Relaxed structures: Fm-3m Al(100) on P6/mmm TiB2(10-12)

9 cells of Al(100) on 4 of TiB2(10-12), with [01-1] along [5-4-1-3]; the film is strained by +3.1% and +1.5% in the plane and −2.2% along its normal. The learned potential PET-MAD placed the film on the substrate, for up to three pairs of terminations. DFT then relaxed up to 6 Å on each side of the interface, with the rest of the substrate held and the rest of the film rigid, and the same atoms of each slab alone.

The interface (Al54B64Ti32), relaxed in r2SCAN+rVV10:
150
Lattice="6.0529 6.1514 0 -6.0529 6.1514 0 0 0 35.84" pbc="T T F"
B -3.025 4.304 7.07
B 0.001 4.304 7.07
B 3.028 4.304 7.07
B 0.001 10.455 7.07
B -4.539 5.074 7.357
B -1.512 5.074 7.357
B 1.514 5.074 7.357
B 4.54 5.074 7.357
Ti -1.513 2.868 7.774
Ti 1.513 2.868 7.774
Ti -1.513 9.019 7.774
Ti 1.513 9.019 7.774
B -4.539 6.627 8.181
B -1.513 6.627 8.181
B 1.513 6.627 8.181
B 4.54 6.627 8.181
B -0.001 1.223 8.612
B -3.027 7.374 8.612
B 0 7.374 8.612
B 3.026 7.374 8.612
Ti -3.027 5.091 9.169
Ti 0 5.091 9.169
Ti 3.026 5.091 9.169
Ti 0 11.242 9.169
B 0 2.712 9.6
B -3.027 8.863 9.6
B 0 8.863 9.6
B 3.026 8.863 9.6
B -1.514 3.469 10.052
B 1.512 3.469 10.052
B -1.514 9.621 10.052
B 1.512 9.621 10.052
Ti -4.54 7.293 10.502
Ti -1.513 7.293 10.502
Ti 1.513 7.293 10.502
Ti 4.539 7.293 10.502
B -4.54 4.961 10.971
B -1.513 4.961 10.971
B 1.513 4.961 10.971
B 4.54 4.961 10.971
B -3.027 5.706 11.424
B -0.001 5.706 11.424
B 3.026 5.706 11.424
B -0.001 11.858 11.424
Ti -3.026 3.369 11.876
Ti 0 3.369 11.876
Ti 3.026 3.369 11.876
Ti 0 9.52 11.876
B 0 1.04 12.343
B -3.027 7.193 12.34
B -0.001 7.192 12.343
B 3.026 7.192 12.344
B -1.514 1.786 12.794
B 1.514 1.79 12.794
B -1.514 7.941 12.793
B 1.514 7.938 12.793
Ti -4.539 5.607 13.253
Ti -1.515 5.606 13.252
Ti 1.514 5.607 13.256
Ti 4.539 5.609 13.257
B -1.513 3.271 13.715
B 1.513 3.277 13.718
B -1.513 9.427 13.717
B 1.512 9.422 13.715
B -3.027 4.02 14.165
B -0.001 4.021 14.165
B 3.027 4.023 14.173
B 0.001 10.173 14.166
Ti 0.001 1.703 14.632
Ti -3.027 7.855 14.626
Ti -0.002 7.851 14.63
Ti 3.027 7.853 14.645
B -3.028 5.505 15.081
B -0.006 5.5 15.079
B 3.028 5.503 15.088
B 0.007 11.652 15.084
B -4.529 6.258 15.516
B -1.526 6.258 15.514
B 1.507 6.251 15.538
B 4.551 6.254 15.541
Ti -1.53 3.914 15.988
Ti 1.502 3.925 16.012
Ti -1.498 10.071 16.007
Ti 1.522 10.058 15.982
B 1.522 1.624 16.433
B -1.524 7.769 16.446
B -1.502 1.598 16.499
B 1.502 7.742 16.495
B 0.003 2.319 16.909
B -3.027 8.503 16.943
B -0.005 8.456 16.904
B 3.023 8.432 16.984
Ti -0.054 6.207 17.231
Ti 3.037 6.195 17.243
Ti 0.062 0.063 17.253
Ti -3.029 6.287 17.269
Al -3.052 4.027 18.378
Al 0.281 9.913 18.536
Al -0.382 3.787 18.567
Al 3.105 3.894 18.645
Al 1.389 1.872 18.698
Al -1.355 7.907 18.774
Al 3.024 7.808 19.287
Al 1.3 5.783 19.367
Al 4.812 5.838 19.44
Al -4.58 5.76 20.069
Al -1.209 5.782 20.501
Al -0.904 1.842 20.903
Al 1.085 3.686 20.912
Al -3.05 7.858 20.92
Al 0.868 7.946 20.872
Al -1.124 9.812 20.92
Al -3.038 3.705 20.994
Al 3.005 5.739 21.254
Al 1.004 1.674 22.822
Al -1.014 3.827 22.779
Al -3.086 5.806 22.754
Al 0.862 5.832 22.779
Al 5.152 5.837 22.764
Al -1.063 7.798 22.814
Al 0.957 9.949 22.769
Al 3 3.695 22.9
Al 2.997 7.859 22.862
Al -1.042 1.696 24.809
Al -3.059 3.746 24.809
Al 0.976 3.746 24.809
Al -5.077 5.797 24.809
Al -1.042 5.797 24.809
Al 2.993 5.797 24.809
Al -3.059 7.847 24.809
Al 0.976 7.847 24.809
Al -1.042 9.898 24.809
Al 0.978 1.695 26.784
Al -1.04 3.745 26.784
Al 2.995 3.745 26.784
Al -3.057 5.796 26.784
Al 0.978 5.796 26.784
Al 5.013 5.796 26.784
Al -1.04 7.846 26.784
Al 2.995 7.846 26.784
Al 0.978 9.897 26.784
Al -1.04 1.694 28.778
Al -3.057 3.745 28.778
Al 0.978 3.745 28.778
Al -5.075 5.795 28.778
Al -1.04 5.795 28.778
Al 2.995 5.795 28.778
Al -3.057 7.846 28.778
Al 0.978 7.846 28.778
Al -1.04 9.896 28.778

The strained slab of Fm-3m Al(100) alone (Al54), relaxed in r2SCAN+rVV10:
54
Lattice="6.0529 6.1514 0 -6.0529 6.1514 0 0 0 23.04" pbc="T T F"
Al 0.974 1.683 6.609
Al -1.044 3.733 6.609
Al 2.991 3.733 6.609
Al -3.061 5.784 6.609
Al 0.974 5.784 6.609
Al 5.009 5.784 6.609
Al -1.044 7.834 6.609
Al 2.991 7.834 6.609
Al 0.974 9.884 6.609
Al -1.044 1.683 8.551
Al -3.061 3.733 8.551
Al 0.974 3.733 8.551
Al -5.079 5.784 8.551
Al -1.044 5.784 8.551
Al 2.991 5.784 8.551
Al -3.061 7.834 8.551
Al 0.974 7.834 8.551
Al -1.044 9.884 8.551
Al 0.974 1.683 10.455
Al -1.044 3.733 10.455
Al 2.991 3.733 10.455
Al -3.062 5.784 10.455
Al 0.974 5.784 10.455
Al 5.009 5.784 10.455
Al -1.044 7.834 10.455
Al 2.991 7.834 10.455
Al 0.974 9.885 10.455
Al -1.044 1.683 12.511
Al -3.062 3.734 12.511
Al 0.973 3.733 12.511
Al -5.08 5.784 12.511
Al -1.044 5.784 12.511
Al 2.991 5.784 12.511
Al -3.062 7.834 12.511
Al 0.973 7.834 12.511
Al -1.044 9.885 12.511
Al 0.975 1.682 14.486
Al -1.042 3.733 14.486
Al 2.993 3.733 14.486
Al -3.06 5.783 14.486
Al 0.975 5.783 14.486
Al 5.01 5.783 14.486
Al -1.042 7.834 14.486
Al 2.993 7.834 14.486
Al 0.975 9.884 14.486
Al -1.042 1.682 16.481
Al -3.06 3.732 16.481
Al 0.975 3.732 16.481
Al -5.078 5.783 16.481
Al -1.042 5.783 16.481
Al 2.993 5.783 16.481
Al -3.06 7.833 16.481
Al 0.975 7.833 16.481
Al -1.042 9.883 16.481

The interface (Al54B64Ti32), relaxed in r2SCAN+rVV10:
150
Lattice="6.0529 6.1514 0 -6.0529 6.1514 0 0 0 35.84" pbc="T T F"
Ti -0.001 0.588 6.993
Ti -3.028 6.74 6.993
Ti -0.001 6.74 6.993
Ti 3.025 6.739 6.993
B -3.026 4.386 7.43
B 0 4.386 7.43
B 3.026 4.386 7.43
B 0 10.537 7.43
B -4.539 5.12 7.679
B -1.513 5.12 7.679
B 1.514 5.12 7.679
B 4.54 5.12 7.679
Ti -1.514 2.854 8.287
Ti 1.512 2.854 8.287
Ti -1.514 9.005 8.287
Ti 1.512 9.005 8.287
B -4.54 6.634 8.713
B -1.514 6.634 8.713
B 1.513 6.634 8.713
B 4.539 6.634 8.713
B -0.001 1.237 9.169
B -3.027 7.388 9.169
B -0.001 7.388 9.169
B 3.026 7.388 9.169
Ti -3.026 5.062 9.673
Ti 0 5.062 9.673
Ti 3.027 5.062 9.673
Ti 0 11.213 9.673
B 0 2.721 10.117
B -3.027 8.873 10.117
B 0 8.873 10.117
B 3.026 8.873 10.117
B -1.514 3.473 10.553
B 1.513 3.473 10.553
B -1.514 9.624 10.553
B 1.513 9.624 10.553
Ti -4.54 7.285 11.012
Ti -1.513 7.285 11.012
Ti 1.513 7.285 11.012
Ti 4.54 7.285 11.012
B -4.539 4.958 11.479
B -1.513 4.958 11.479
B 1.513 4.958 11.479
B 4.54 4.958 11.479
B -3.026 5.7 11.925
B 0 5.7 11.925
B 3.026 5.7 11.925
B 0 11.851 11.925
Ti -3.027 3.362 12.39
Ti -0.002 3.36 12.392
Ti 3.026 3.358 12.389
Ti 0.001 9.511 12.392
B -3.027 7.177 12.849
B 3.026 7.183 12.845
B -0.001 1.026 12.852
B 0 7.177 12.852
B -1.513 1.783 13.293
B 1.512 1.777 13.297
B -1.513 7.928 13.297
B 1.512 7.934 13.293
Ti -4.545 5.587 13.769
Ti -1.509 5.587 13.769
Ti 1.511 5.59 13.759
Ti 4.541 5.59 13.759
B -1.513 3.265 14.234
B 1.511 3.26 14.228
B -1.511 9.411 14.228
B 1.512 9.416 14.234
B -3.027 4.031 14.68
B 0.001 4.019 14.685
B 3.026 4.012 14.676
B -0.002 10.17 14.684
Ti -0.007 1.661 15.136
Ti -3.027 7.809 15.114
Ti 0.006 7.812 15.136
Ti 3.026 7.829 15.1
B -3.027 5.51 15.625
B 0.006 5.493 15.637
B 3.026 5.507 15.58
B -0.007 11.645 15.637
B 1.503 6.252 16.034
B 4.549 6.251 16.034
B -4.548 6.245 16.076
B -1.506 6.245 16.076
Ti -1.518 3.914 16.495
Ti 1.539 3.867 16.483
Ti -1.54 10.018 16.482
Ti 1.517 10.066 16.495
B 1.514 1.6 16.931
B -1.514 7.751 16.931
B -1.515 1.593 16.973
B 1.514 7.744 16.974
B 3.026 8.509 17.312
B 0.002 2.315 17.379
B -3.027 8.388 17.367
B -0.003 8.467 17.377
Al 3.025 6.237 17.756
Al -4.408 6.168 18.499
Al -1.659 6.167 18.497
Al 0.082 4.049 18.795
Al -0.085 10.197 18.795
Al 3.027 3.883 18.863
Al -3.03 3.715 19.006
Al -0.823 1.283 19.161
Al 0.807 7.427 19.161
Al 3.017 7.24 20.787
Al 4.986 5.188 20.95
Al 1.062 1.099 21.032
Al -1.047 3.197 21.047
Al 1.044 5.19 20.957
Al -3.036 5.311 21.034
Al -1.083 7.254 21.031
Al 1.028 9.344 21.047
Al -3.039 9.206 21.223
Al -1.012 1.077 22.859
Al -3.037 3.137 22.886
Al 0.97 3.159 22.936
Al -5.063 5.211 22.9
Al -1.012 5.212 22.901
Al 3.016 5.234 22.879
Al 0.99 7.229 22.861
Al -0.992 9.311 22.934
Al -3.037 7.2 22.983
Al 0.998 1.092 24.873
Al -1.02 3.143 24.873
Al 3.016 3.143 24.873
Al -3.037 5.193 24.873
Al 0.998 5.193 24.873
Al 5.033 5.193 24.873
Al -1.02 7.244 24.873
Al 3.016 7.244 24.873
Al 0.998 9.294 24.873
Al -1.018 1.092 26.849
Al -3.035 3.142 26.849
Al 1 3.142 26.849
Al -5.053 5.192 26.849
Al -1.018 5.192 26.849
Al 3.018 5.192 26.849
Al -3.035 7.243 26.849
Al 1 7.243 26.849
Al -1.018 9.293 26.849
Al 1 1.091 28.843
Al -1.018 3.141 28.843
Al 3.018 3.141 28.843
Al -3.035 5.192 28.843
Al 1 5.192 28.843
Al 5.035 5.192 28.843
Al -1.018 7.242 28.843
Al 3.017 7.242 28.843
Al 1 9.293 28.843
